Relaxed structures from a DFT study of the Σ29 (520)[001] symmetric tilt grain boundary in fluorite CoSi2

They can include metastable forms and reference structures, such as a clean host or a free molecule. Learned potentials proposed many of the starting structures, and made any amorphous part.

One form of the boundary (48 Co and 96 Si atoms), relaxed in r2SCAN:
144
Lattice="5.3155 0 0 -2.6578 14.3125 0 0 0 24.1612" pbc="T T T"
Si 1.34 4.247 0.187
Si 3.975 4.247 0.187
Co 2.658 0.013 0.406
Si -1.321 10.086 0.633
Si 1.321 10.086 0.633
Co 0 5.962 0.917
Si 1.353 1.754 1.199
Si 3.962 1.754 1.199
Co 2.658 11.864 1.311
Si -1.381 7.636 1.654
Si 1.381 7.636 1.654
Co 2.658 3.517 1.92
Si -1.361 13.614 2.107
Si 1.361 13.614 2.107
Co 0 9.32 2.422
Si 1.299 5.206 2.678
Si 4.017 5.206 2.678
Co 0 1.027 2.913
Si -1.317 11.113 2.97
Si 1.317 11.113 2.97
Co 2.658 6.882 3.533
Si 1.304 2.771 3.628
Si 4.011 2.771 3.628
Co 0 12.864 3.777
Si -1.291 8.598 4.147
Si 1.291 8.598 4.147
Co 0 4.488 4.52
Si 1.339 0.32 4.64
Si 3.976 0.32 4.64
Co 2.658 10.324 4.672
Si 1.296 6.239 5.211
Si 4.019 6.239 5.211
Co 2.658 2.108 5.295
Si -1.392 12.141 5.281
Si 1.392 12.141 5.281
Si 1.213 3.694 6.37
Si 4.102 3.694 6.37
Si -1.345 9.826 6.444
Si 1.345 9.826 6.444
Co 2.658 13.736 6.446
Co 0 7.937 6.477
Co 0 1.976 7.555
Co 2.658 2.083 7.599
Si -1.396 12.108 7.614
Si 1.396 12.108 7.614
Si 1.308 6.167 7.651
Si 4.007 6.167 7.651
Co 2.658 10.299 8.224
Si 1.384 0.26 8.274
Si 3.932 0.26 8.274
Co 0 4.406 8.32
Si -1.285 8.556 8.717
Si 1.285 8.556 8.717
Co 0 12.837 9.119
Si 1.344 2.761 9.319
Si 3.971 2.761 9.319
Co 2.658 6.837 9.33
Si -1.319 11.082 9.927
Si 1.319 11.082 9.927
Co 0 1.014 9.966
Si 1.294 5.178 10.185
Si 4.022 5.178 10.185
Co 0 9.292 10.463
Si -1.364 13.591 10.796
Si 1.364 13.591 10.796
Co 2.658 3.504 10.998
Si -1.383 7.608 11.21
Si 1.383 7.608 11.21
Co 2.658 11.846 11.584
Si 1.348 1.725 11.708
Si 3.968 1.725 11.708
Co 0 5.931 11.94
Si -1.318 10.066 12.267
Si 1.318 10.066 12.267
Co 0 14.3 12.486
Si 1.336 4.226 12.714
Si 3.979 4.226 12.714
Co 2.658 8.35 12.998
Si -1.304 12.558 13.28
Si 1.304 12.558 13.28
Co 0 2.448 13.392
Si 1.277 6.676 13.734
Si 4.039 6.676 13.734
Co 0 10.795 14.001
Si 1.297 0.699 14.187
Si 4.019 0.699 14.187
Co 2.658 4.992 14.502
Si -1.359 9.106 14.759
Si 1.359 9.106 14.759
Co 2.658 13.286 14.993
Si 1.341 3.199 15.051
Si 3.974 3.199 15.051
Co 0 7.431 15.614
Si -1.353 11.541 15.708
Si 1.353 11.541 15.708
Co 2.658 1.448 15.858
Si 1.366 5.715 16.227
Si 3.949 5.715 16.227
Co 2.658 9.824 16.6
Si -1.319 13.993 16.72
Si 1.319 13.993 16.72
Co 0 3.988 16.753
Si -1.361 8.073 17.291
Si 1.361 8.073 17.291
Si 1.266 2.172 17.361
Si 4.05 2.172 17.361
Co 0 12.204 17.375
Co 0 0.577 18.526
Si 1.312 4.486 18.525
Si 4.003 4.486 18.525
Si -1.444 10.619 18.451
Si 1.444 10.619 18.451
Co 2.658 6.376 18.558
Co 2.658 12.336 19.636
Si 1.261 2.205 19.695
Si 4.054 2.205 19.695
Si -1.35 8.146 19.731
Si 1.35 8.146 19.731
Co 0 12.23 19.679
Co 0 4.014 20.305
Co 2.658 9.906 20.401
Si -1.274 14.052 20.355
Si 1.274 14.052 20.355
Si 1.373 5.756 20.797
Si 3.942 5.756 20.797
Co 2.658 1.476 21.199
Co 0 7.476 21.41
Si -1.314 11.552 21.4
Si 1.314 11.552 21.4
Si 1.339 3.231 22.007
Si 3.976 3.231 22.007
Co 2.658 13.299 22.046
Si -1.364 9.135 22.265
Si 1.364 9.135 22.265
Co 2.658 5.021 22.544
Si 1.293 0.721 22.877
Si 4.022 0.721 22.877
Co 0 10.809 23.079
Si 1.275 6.704 23.29
Si 4.04 6.704 23.29
Co 0 2.467 23.665
Si -1.31 12.588 23.788
Si 1.31 12.588 23.788
Co 2.658 8.381 24.021

One form of the boundary (48 Co and 96 Si atoms), relaxed in r2SCAN:
144
Lattice="5.3155 0 0 -2.6578 14.3125 0 0 0 24.1224" pbc="T T T"
Co 2.658 8.423 0.083
Si 1.346 4.262 0.461
Si 3.969 4.262 0.461
Co 2.658 0.046 0.673
Si -1.314 10.131 0.834
Si 1.314 10.131 0.834
Co 0 6.006 1.124
Si 1.359 1.774 1.477
Si 3.956 1.774 1.477
Co 2.658 11.879 1.542
Si -1.381 7.679 1.869
Si 1.381 7.679 1.869
Co 2.658 3.573 2.27
Si -1.357 13.61 2.357
Si 1.357 13.61 2.357
Co 0 9.351 2.633
Si 1.257 5.276 2.864
Si 4.058 5.276 2.864
Co 0 0.986 3.18
Si -1.32 11.135 3.205
Si 1.32 11.135 3.205
Co 2.658 6.883 3.764
Si 1.258 2.711 3.882
Si 4.058 2.711 3.882
Co 0 12.889 4.043
Si -1.298 8.623 4.349
Si 1.298 8.623 4.349
Co 0 4.507 4.721
Co 2.658 4.517 4.754
Co 2.658 10.326 4.899
Si 1.335 0.33 4.968
Si 3.981 0.33 4.968
Co 2.658 2.147 5.535
Si 1.258 6.314 5.475
Si 4.058 6.314 5.475
Si -1.388 12.125 5.531
Si 1.388 12.125 5.531
Si 1.253 3.75 6.615
Si 4.062 3.75 6.615
Si -1.354 9.841 6.687
Si 1.354 9.841 6.687
Co 2.658 13.667 6.724
Co 0 7.993 6.757
Co 2.658 1.974 7.784
Si 1.293 6.204 7.903
Si 4.023 6.204 7.903
Si -1.387 12.087 7.872
Si 1.387 12.087 7.872
Si 1.329 0.26 8.502
Si 3.987 0.26 8.502
Co 0 4.392 8.493
Co 2.658 10.291 8.483
Si -1.286 8.563 8.971
Si 1.286 8.563 8.971
Si 1.313 2.698 9.449
Si 4.003 2.698 9.449
Co 0 12.823 9.378
Co 2.658 6.826 9.57
Co 0 0.985 10.221
Si -1.324 11.076 10.182
Si 1.324 11.076 10.182
Si 1.298 5.134 10.383
Si 4.017 5.134 10.383
Co 0 9.289 10.725
Si -1.367 13.569 11.037
Si 1.367 13.569 11.037
Co 2.658 3.455 11.154
Si -1.377 7.576 11.421
Si 1.377 7.576 11.421
Si 1.362 1.705 11.922
Si 3.954 1.705 11.922
Co 2.658 11.822 11.858
Co 0 5.889 12.145
Si -1.312 10.051 12.523
Si 1.312 10.051 12.523
Co 0 14.267 12.735
Si 1.344 4.181 12.895
Si 3.971 4.181 12.895
Co 2.658 8.306 13.186
Si -1.298 12.539 13.538
Si 1.298 12.539 13.538
Co 0 2.433 13.603
Si 1.276 6.633 13.93
Si 4.039 6.633 13.93
Co 0 10.739 14.331
Si 1.301 0.703 14.418
Si 4.015 0.703 14.418
Co 2.658 4.961 14.694
Si -1.4 9.036 14.925
Si 1.4 9.036 14.925
Co 2.658 13.326 15.242
Si 1.338 3.178 15.266
Si 3.977 3.178 15.266
Co 0 7.429 15.825
Si -1.4 11.602 15.944
Si 1.4 11.602 15.944
Co 2.658 1.423 16.104
Si 1.36 5.69 16.411
Si 3.956 5.69 16.411
Co 0 9.795 16.815
Co 2.658 9.805 16.782
Co 0 3.986 16.96
Si -1.323 13.982 17.03
Si 1.323 13.982 17.03
Si -1.4 7.998 17.536
Si 1.4 7.998 17.536
Si 1.27 2.188 17.592
Si 4.046 2.188 17.592
Co 0 12.165 17.596
Si 1.303 4.471 18.748
Si 4.012 4.471 18.748
Si -1.405 10.562 18.676
Si 1.405 10.562 18.676
Co 0 0.646 18.785
Co 2.658 6.32 18.818
Co 0 12.339 19.845
Si 1.271 2.226 19.933
Si 4.045 2.226 19.933
Si -1.365 8.108 19.965
Si 1.365 8.108 19.965
Co 0 4.022 20.544
Co 2.658 9.921 20.554
Si -1.329 14.052 20.563
Si 1.329 14.052 20.563
Si 1.371 5.75 21.033
Si 3.944 5.75 21.033
Co 2.658 1.489 21.44
Si -1.345 11.615 21.51
Si 1.345 11.615 21.51
Co 0 7.487 21.631
Si 1.334 3.237 22.243
Si 3.981 3.237 22.243
Co 2.658 13.327 22.282
Si -1.36 9.179 22.444
Si 1.36 9.179 22.444
Co 2.658 5.024 22.786
Si 1.291 0.744 23.098
Si 4.025 0.744 23.098
Co 0 10.857 23.215
Si 1.281 6.737 23.482
Si 4.035 6.737 23.482
Co 0 2.491 23.919
Si -1.296 12.608 23.983
Si 1.296 12.608 23.983

One form of the boundary (48 Co and 96 Si atoms), relaxed in r2SCAN:
144
Lattice="5.3155 0 0 -2.6578 14.3125 0 0 0 24.2582" pbc="T T T"
Co 2.658 8.518 0.043
Si 1.339 4.367 0.365
Si 3.977 4.367 0.365
Co 2.658 0.127 0.648
Si -1.327 10.249 0.77
Si 1.327 10.249 0.77
Co 0 6.086 1.087
Si 1.341 1.867 1.426
Si 3.974 1.867 1.426
Co 2.658 12.008 1.517
Si -1.37 7.758 1.786
Si 1.37 7.758 1.786
Co 2.658 3.64 2.093
Si -1.361 13.746 2.354
Si 1.361 13.746 2.354
Co 0 9.476 2.554
Si 1.287 5.32 2.848
Si 4.028 5.32 2.848
Co 0 1.144 3.18
Si -1.312 11.275 3.168
Si 1.312 11.275 3.168
Co 2.658 6.965 3.702
Si 1.3 2.913 3.814
Si 4.016 2.913 3.814
Co 0 13.025 4.051
Si -1.361 8.784 4.165
Si 1.361 8.784 4.165
Co 0 4.632 4.709
Co 2.658 10.438 4.855
Si 1.336 0.487 4.983
Si 3.979 0.487 4.983
Si -1.169 6.611 5.379
Si 1.169 6.611 5.379
Co 2.658 2.362 5.5
Si -1.386 12.221 5.526
Si 1.386 12.221 5.526
Co 2.658 5.138 6.036
Si -1.353 9.813 6.636
Si 1.353 9.813 6.636
Co 2.658 13.717 6.752
Si 1.232 3.561 6.852
Si 4.083 3.561 6.852
Co 0 7.946 6.93
Co 2.658 1.746 7.736
Si 1.354 6.037 7.851
Si 3.961 6.037 7.851
Si -1.383 12.032 7.861
Si 1.383 12.032 7.861
Co 2.658 10.233 8.442
Si 1.324 0.138 8.594
Si 3.991 0.138 8.594
Co 0 4.305 8.62
Si -1.298 8.467 8.933
Si 1.298 8.467 8.933
Si 1.344 2.582 9.439
Si 3.971 2.582 9.439
Co 0 12.713 9.412
Co 2.658 6.748 9.588
Si -1.325 10.963 10.168
Si 1.325 10.963 10.168
Co 0 0.894 10.267
Si 1.308 5.051 10.407
Si 4.007 5.051 10.407
Co 0 9.181 10.702
Si -1.357 13.469 11.077
Si 1.357 13.469 11.077
Co 2.658 3.349 11.163
Si -1.371 7.485 11.415
Si 1.371 7.485 11.415
Co 2.658 11.727 11.847
Si 1.366 1.607 11.957
Si 3.949 1.607 11.957
Co 0 5.795 12.172
Si -1.319 9.945 12.494
Si 1.319 9.945 12.494
Co 0 14.185 12.777
Si 1.331 4.063 12.899
Si 3.985 4.063 12.899
Co 2.658 8.227 13.216
Co 0 2.305 13.646
Si -1.316 12.445 13.555
Si 1.316 12.445 13.555
Si 1.288 6.554 13.915
Si 4.028 6.554 13.915
Co 0 10.672 14.222
Si 1.297 0.567 14.483
Si 4.019 0.567 14.483
Co 2.658 4.836 14.683
Si -1.371 8.993 14.977
Si 1.371 8.993 14.977
Si 1.346 3.038 15.298
Si 3.97 3.038 15.298
Co 2.658 13.168 15.31
Co 0 7.348 15.831
Si -1.358 11.4 15.943
Si 1.358 11.4 15.943
Co 2.658 1.288 16.18
Si 1.297 5.528 16.294
Si 4.018 5.528 16.294
Co 2.658 9.68 16.838
Co 0 3.875 16.985
Si -1.322 13.825 17.112
Si 1.322 13.825 17.112
Si 1.489 7.701 17.509
Si 3.826 7.701 17.509
Co 0 11.95 17.629
Si 1.272 2.091 17.655
Si 4.044 2.091 17.655
Co 0 9.174 18.165
Si 1.305 4.499 18.765
Si 4.011 4.499 18.765
Co 0 0.596 18.881
Si -1.426 10.752 18.981
Si 1.426 10.752 18.981
Co 2.658 6.367 19.059
Co 0 12.566 19.865
Si 1.275 2.281 19.99
Si 4.041 2.281 19.99
Si -1.304 8.276 19.98
Si 1.304 8.276 19.98
Co 0 4.08 20.571
Co 2.658 10.008 20.749
Si -1.334 14.175 20.723
Si 1.334 14.175 20.723
Si 1.36 5.846 21.062
Si 3.956 5.846 21.062
Co 2.658 1.6 21.541
Si -1.313 11.731 21.568
Si 1.313 11.731 21.568
Co 0 7.565 21.717
Si 1.332 3.35 22.297
Si 3.983 3.35 22.297
Co 2.658 13.418 22.396
Si -1.35 9.262 22.536
Si 1.35 9.262 22.536
Co 2.658 5.132 22.831
Si 1.301 0.844 23.207
Si 4.015 0.844 23.207
Co 0 10.964 23.292
Si 1.287 6.827 23.544
Si 4.029 6.827 23.544
Co 0 2.585 23.976
Si -1.291 12.705 24.086
Si 1.291 12.705 24.086

One form of the boundary (48 Co and 96 Si atoms), relaxed in r2SCAN:
144
Lattice="5.3155 0 0 -2.6578 14.3125 0 0 0 23.4485" pbc="T T T"
Si 1.354 6.533 0.248
Si 3.962 6.533 0.248
Co 2.658 10.747 0.171
Co 2.658 2.339 0.626
Si -1.287 12.462 0.837
Si 1.287 12.462 0.837
Co 0 8.223 0.996
Si 1.293 4.089 1.275
Si 4.022 4.089 1.275
Si -1.279 9.902 1.785
Si 1.279 9.902 1.785
Co 2.658 14.164 1.792
Co 2.658 5.803 1.999
Si 1.378 1.627 2.337
Si 3.938 1.627 2.337
Co 2.658 11.69 2.611
Si -1.327 7.525 2.726
Si 1.327 7.525 2.726
Co 0 11.64 2.672
Co 0 3.276 3.11
Si -1.2 13.537 3.379
Si 1.2 13.537 3.379
Co 2.658 9.309 3.565
Si 1.368 5.118 3.683
Si 3.948 5.118 3.683
Co 0 6.82 4.532
Si -1.34 10.985 4.525
Si 1.34 10.985 4.525
Co 0 0.791 4.754
Si 1.435 2.646 4.755
Si 3.88 2.646 4.755
Si -1.363 8.441 5.213
Si 1.363 8.441 5.213
Co 0 4.446 5.442
Co 2.658 4.412 5.556
Si -1.419 13.372 5.738
Si 1.419 13.372 5.738
Si 1.383 6.179 6.226
Si 3.933 6.179 6.226
Co 0 11.599 6.408
Co 2.658 11.621 6.438
Si 1.273 1.303 6.735
Si 4.043 1.303 6.735
Si -1.401 9.835 7.146
Si 1.401 9.835 7.146
Si 1.33 3.823 7.446
Si 3.986 3.823 7.446
Co 2.658 7.894 7.353
Co 0 13.986 7.398
Si -1.364 12.297 8.261
Si 1.364 12.297 8.261
Co 0 2.16 8.384
Si 1.368 6.301 8.596
Si 3.948 6.301 8.596
Co 0 10.487 8.772
Si 1.325 0.396 9.2
Si 3.991 0.396 9.2
Co 2.658 4.527 9.259
Si -1.358 8.752 9.479
Si 1.358 8.752 9.479
Co 2.658 12.992 9.954
Si 1.332 2.848 10.136
Si 3.984 2.848 10.136
Co 0 7.023 10.195
Si -1.297 11.233 10.588
Si 1.297 11.233 10.588
Co 2.658 1.106 10.894
Si 1.319 5.287 11.04
Si 3.997 5.287 11.04
Co 2.658 9.487 11.215
Si -1.345 13.714 11.659
Si 1.345 13.714 11.659
Co 0 3.565 11.895
Si -1.304 7.779 11.972
Si 1.304 7.779 11.972
Co 0 11.974 12.35
Si 1.371 1.851 12.561
Si 3.945 1.851 12.561
Co 2.658 6.089 12.72
Si -1.364 10.224 12.999
Si 1.364 10.224 12.999
Co 0 0.149 13.516
Si 1.379 4.411 13.509
Si 3.936 4.411 13.509
Co 0 8.509 13.723
Si -1.28 12.686 14.061
Si 1.28 12.686 14.061
Co 0 2.622 14.336
Co 2.658 2.673 14.396
Si 1.33 6.787 14.45
Si 3.985 6.787 14.45
Co 2.658 11.037 14.834
Si 1.458 0.775 15.103
Si 3.858 0.775 15.103
Co 0 5.004 15.29
Si -1.29 9.195 15.407
Si 1.29 9.195 15.407
Si 1.317 3.328 16.25
Si 3.998 3.328 16.25
Co 2.658 7.492 16.256
Si -1.222 11.666 16.479
Si 1.222 11.666 16.479
Co 2.658 13.521 16.479
Si 1.294 5.871 16.937
Si 4.021 5.871 16.937
Co 2.658 9.867 17.166
Co 0 9.901 17.281
Si 1.239 0.941 17.462
Si 4.077 0.941 17.462
Si -1.275 8.134 17.951
Si 1.275 8.134 17.951
Co 2.658 2.714 18.132
Co 0 2.692 18.162
Si -1.385 13.009 18.459
Si 1.385 13.009 18.459
Si 1.256 4.477 18.87
Si 4.059 4.477 18.87
Co 2.658 0.327 19.122
Co 0 6.419 19.077
Si -1.328 10.49 19.171
Si 1.328 10.49 19.171
Si 1.293 2.016 19.986
Si 4.022 2.016 19.986
Co 2.658 12.152 20.108
Si -1.29 8.011 20.321
Si 1.29 8.011 20.321
Co 2.658 3.826 20.496
Si -1.333 13.917 20.924
Si 1.333 13.917 20.924
Co 0 9.785 20.984
Si 1.299 5.561 21.204
Si 4.016 5.561 21.204
Co 0 1.321 21.679
Co 2.658 7.289 21.919
Si -1.326 11.465 21.86
Si 1.326 11.465 21.86
Si 1.361 3.08 22.312
Si 3.954 3.08 22.312
Co 0 13.206 22.619
Si -1.339 9.026 22.764
Si 1.339 9.026 22.764
Co 0 4.826 22.94
Si 1.313 0.599 23.383
Si 4.003 0.599 23.383

The cleaved cell (48 Co and 96 Si atoms, net moment 1.9 μB), relaxed in r2SCAN:
144
Lattice="5.3155 0 0 -2.6578 14.3125 0 0 0 37.1612" pbc="T T F"
Si -1.409 9.606 6.943
Si 1.409 9.606 6.943
Co 2.658 13.756 7.163
Si 1.402 3.819 7.425
Si 3.914 3.819 7.425
Co 0 7.933 7.558
Si -1.353 11.971 7.766
Si 1.353 11.971 7.766
Co 0 2.064 8.034
Co 2.658 2.05 8.081
Si 1.317 6.187 8.276
Si 3.999 6.187 8.276
Si 1.37 0.229 8.742
Si 3.946 0.229 8.742
Co 2.658 10.316 8.742
Co 0 4.432 9.138
Si -1.294 8.611 9.32
Si 1.294 8.611 9.32
Co 0 12.794 9.452
Si 1.376 2.745 9.854
Si 3.94 2.745 9.854
Co 2.658 6.899 10.024
Si -1.305 11.114 10.329
Si 1.305 11.114 10.329
Co 0 1.005 10.45
Si 1.321 5.224 10.824
Si 3.995 5.224 10.824
Co 0 9.375 11.054
Si -1.328 13.572 11.206
Si 1.328 13.572 11.206
Co 2.658 3.489 11.557
Si -1.353 7.665 11.803
Si 1.353 7.665 11.803
Co 2.658 11.867 12.015
Si 1.338 1.705 12.218
Si 3.978 1.705 12.218
Co 0 5.975 12.553
Si -1.33 10.127 12.792
Si 1.331 10.127 12.792
Co 0 14.283 12.932
Si 1.336 4.25 13.27
Si 3.98 4.25 13.27
Co 2.658 8.408 13.561
Si -1.325 12.575 13.753
Si 1.325 12.575 13.753
Co 0 2.454 13.898
Si 1.293 6.718 14.305
Si 4.023 6.718 14.305
Co 0 10.849 14.525
Si 1.319 0.709 14.667
Si 3.997 0.709 14.667
Co 2.658 5.013 15.053
Si -1.347 9.158 15.295
Si 1.347 9.158 15.295
Co 2.658 13.317 15.479
Si 1.334 3.211 15.577
Si 3.982 3.211 15.577
Co 0 7.468 16.154
Si -1.351 11.588 16.22
Si 1.352 11.588 16.22
Co 2.658 1.461 16.362
Si 1.361 5.737 16.774
Si 3.955 5.737 16.774
Co 2.658 9.88 17.119
Si -1.327 14.013 17.227
Si 1.328 14.013 17.227
Co 0 3.993 17.288
Si -1.368 8.117 17.806
Si 1.369 8.117 17.806
Si 1.271 2.173 17.89
Si 4.045 2.173 17.89
Co 0 12.242 17.898
Si -1.445 10.668 18.971
Si 1.445 10.668 18.971
Co 0 0.592 19.056
Si 1.325 4.477 19.051
Si 3.991 4.477 19.051
Co 2.658 6.401 19.07
Si 1.274 2.204 20.232
Si 4.042 2.204 20.232
Si -1.355 8.199 20.221
Si 1.355 8.199 20.221
Co 0 12.278 20.209
Co 2.658 12.386 20.175
Co 0 4.013 20.844
Co 2.658 9.956 20.907
Si -1.281 14.075 20.924
Si 1.281 14.075 20.924
Si 1.372 5.796 21.25
Si 3.944 5.796 21.25
Co 2.658 1.475 21.775
Co 0 7.518 21.873
Si -1.314 11.599 21.929
Si 1.315 11.599 21.929
Si 1.314 3.202 22.56
Si 4.002 3.202 22.56
Co 2.658 13.319 22.629
Si -1.337 9.199 22.731
Si 1.337 9.199 22.731
Co 2.658 5.031 22.975
Si 1.324 0.71 23.489
Si 3.992 0.71 23.489
Co 0 10.882 23.614
Si 1.3 6.745 23.707
Si 4.016 6.745 23.707
Co 0 2.417 24.277
Co 2.658 8.459 24.428
Si -1.337 12.606 24.385
Si 1.338 12.606 24.385
Si 1.351 4.266 24.801
Si 3.965 4.266 24.801
Co 2.658 0.005 25.273
Si -1.337 10.131 25.301
Si 1.337 10.131 25.301
Co 0 5.987 25.455
Si 1.298 1.754 26.043
Si 4.018 1.754 26.043
Co 2.658 11.87 26.14
Si -1.324 7.71 26.157
Si 1.324 7.71 26.157
Co 2.658 3.538 26.51
Si -1.424 13.672 26.939
Si 1.424 13.672 26.939
Co 0 9.361 27.04
Si 1.301 5.267 27.217
Si 4.015 5.267 27.217
Co 2.658 6.967 27.775
Si -1.43 10.922 27.855
Si 1.43 10.922 27.855
Co 0 1.046 28.061
Co 0 12.573 28.248
Si 1.359 2.992 28.331
Si 3.957 2.992 28.331
Si -1.295 8.564 28.821
Si 1.295 8.564 28.821
Co 0 4.685 29.001
Si -1.307 14.067 29.487
Si 1.308 14.067 29.487
Co 2.658 1.62 29.634
Si 1.458 6.256 29.631
Si 3.858 6.256 29.631
Co 2.658 10.223 29.616
Si -1.193 11.834 30.218
Si 1.193 11.834 30.218

The cleaved cell (48 Co and 96 Si atoms, net moment 2.4 μB), relaxed in r2SCAN:
144
Lattice="5.3155 0 0 -2.6578 14.3125 0 0 0 37.1612" pbc="T T F"
Si -1.448 9.603 6.616
Si 1.449 9.603 6.616
Si 1.318 3.89 6.995
Si 3.998 3.89 6.995
Co 0 7.897 7.135
Si -1.472 11.844 7.438
Si 1.472 11.844 7.438
Co 0 2.079 7.716
Co 2.658 2.181 7.686
Si 1.313 6.152 7.883
Si 4.003 6.152 7.883
Si 1.389 0.358 8.34
Si 3.927 0.358 8.34
Co 2.658 10.159 8.601
Co 0 12.886 8.838
Co 0 4.437 8.854
Si -1.228 8.514 8.914
Si 1.228 8.514 8.914
Si 1.382 2.782 9.502
Si 3.934 2.782 9.502
Co 2.658 6.911 9.654
Si -1.229 11.2 9.925
Si 1.229 11.2 9.925
Co 0 1.001 10.068
Si 1.325 5.237 10.489
Si 3.99 5.237 10.489
Co 0 9.388 10.66
Si -1.317 13.586 10.766
Si 1.317 13.586 10.766
Co 2.658 3.5 11.211
Si -1.341 7.669 11.448
Si 1.341 7.669 11.448
Co 2.658 11.859 11.583
Si 1.335 1.705 11.837
Si 3.981 1.705 11.837
Co 0 5.986 12.215
Si -1.324 10.128 12.423
Si 1.325 10.128 12.423
Co 0 14.261 12.514
Si 1.331 4.255 12.913
Si 3.985 4.255 12.913
Co 2.658 8.418 13.185
Si -1.328 12.561 13.355
Si 1.328 12.561 13.355
Co 0 2.443 13.524
Si 1.298 6.728 13.953
Si 4.018 6.728 13.953
Co 0 10.848 14.147
Si 1.324 0.693 14.266
Si 3.992 0.693 14.266
Co 2.658 5.016 14.693
Si -1.346 9.157 14.929
Si 1.347 9.157 14.929
Co 2.658 13.304 15.079
Si 1.339 3.2 15.198
Si 3.976 3.2 15.198
Co 0 7.471 15.799
Si -1.352 11.583 15.841
Si 1.352 11.583 15.841
Co 2.658 1.447 15.968
Si 1.359 5.738 16.414
Si 3.957 5.738 16.414
Co 2.658 9.874 16.761
Si -1.327 14.002 16.829
Si 1.327 14.002 16.829
Co 0 3.985 16.901
Si 1.271 2.161 17.499
Si 4.045 2.161 17.499
Si -1.367 8.113 17.457
Si 1.367 8.113 17.457
Co 0 12.244 17.517
Si -1.439 10.628 18.622
Si 1.439 10.628 18.622
Co 0 0.565 18.663
Si 1.324 4.47 18.669
Si 3.992 4.47 18.669
Co 2.658 6.386 18.705
Si 1.265 2.187 19.834
Si 4.051 2.187 19.834
Co 0 12.225 19.829
Co 2.658 12.345 19.798
Si -1.353 8.156 19.883
Si 1.354 8.156 19.883
Co 0 4.001 20.443
Si -1.277 14.046 20.515
Si 1.277 14.046 20.515
Co 2.658 9.914 20.558
Si 1.369 5.756 20.923
Si 3.947 5.756 20.923
Co 2.658 1.463 21.353
Co 0 7.48 21.548
Si -1.311 11.558 21.556
Si 1.312 11.558 21.556
Si 1.336 3.219 22.149
Si 3.98 3.219 22.149
Co 2.658 13.29 22.223
Si -1.35 9.155 22.399
Si 1.35 9.155 22.399
Co 2.658 5.018 22.659
Si 1.303 0.71 23.047
Si 4.013 0.71 23.047
Co 0 10.83 23.238
Si 1.288 6.715 23.404
Si 4.028 6.715 23.404
Co 0 2.454 23.819
Si -1.332 12.574 23.984
Si 1.333 12.574 23.984
Co 2.658 8.424 24.124
Si 1.346 4.238 24.465
Si 3.97 4.238 24.465
Co 0 14.302 24.759
Si -1.322 10.11 24.962
Si 1.322 10.11 24.962
Co 0 5.955 25.179
Si 1.351 1.743 25.514
Si 3.964 1.743 25.514
Co 2.658 11.833 25.729
Si -1.325 7.694 25.875
Si 1.325 7.694 25.875
Co 2.658 3.498 26.197
Si -1.371 13.593 26.44
Si 1.372 13.593 26.44
Co 0 9.377 26.712
Si 1.302 5.194 26.939
Si 4.014 5.194 26.939
Co 0 1.009 27.218
Co 2.658 6.937 27.521
Si -1.369 11.055 27.457
Si 1.369 11.055 27.457
Si 1.311 2.785 27.972
Si 4.005 2.785 27.972
Co 0 12.8 28.03
Si -1.3 8.604 28.47
Si 1.3 8.604 28.47
Co 0 4.551 28.727
Si 1.352 0.201 28.922
Si 3.964 0.201 28.922
Co 2.658 10.323 29.187
Si 1.414 6.2 29.295
Si 3.902 6.2 29.295
Co 2.658 1.929 29.596
Si -1.23 12.018 29.821
Si 1.231 12.018 29.821
Co 2.658 13.652 30.545
